Relaxed crystal structures

CuGa5Se8 (C2), relaxed in r2SCAN:
{"group": "C2", "cell": {"a": 12.434, "b": 5.466, "c": 10.902, "beta": 115.96}, "sites": [["Cu", "2a", 0, 0, 0], ["Ga", "2b", 0, -0.0066, 0.5], ["Ga", "4c", 0.2461, 0.5163, 0.1157], ["Ga", "4c", 0.2516, 0.4889, 0.6318], ["Se", "4c", 0.8831, 0.265, 0.071], ["Se", "4c", 0.8835, 0.736, 0.8104], ["Se", "4c", 0.8822, 0.2613, 0.5747], ["Se", "4c", 0.8814, 0.7372, 0.3067]]}

Cu5Ga9Se16 (P-4m2), relaxed in r2SCAN:
{"group": "P-4m2", "cell": {"a": 7.796, "c": 11.236}, "sites": [["Cu", "1a", 0, 0, 0], ["Cu", "2g", 0, 0.5, 0.5], ["Cu", "1c", 0.5, 0.5, 0.5], ["Cu", "1d", 0, 0, 0.5], ["Ga", "1b", 0.5, 0.5, 0], ["Ga", "8l", 0.2397, 0.252, 0.2464], ["Se", "4j", 0.2614, 0, 0.8862], ["Se", "4k", 0.2377, 0.5, 0.882], ["Se", "4j", 0.2514, 0, 0.3753], ["Se", "4k", 0.2504, 0.5, 0.3781]]}
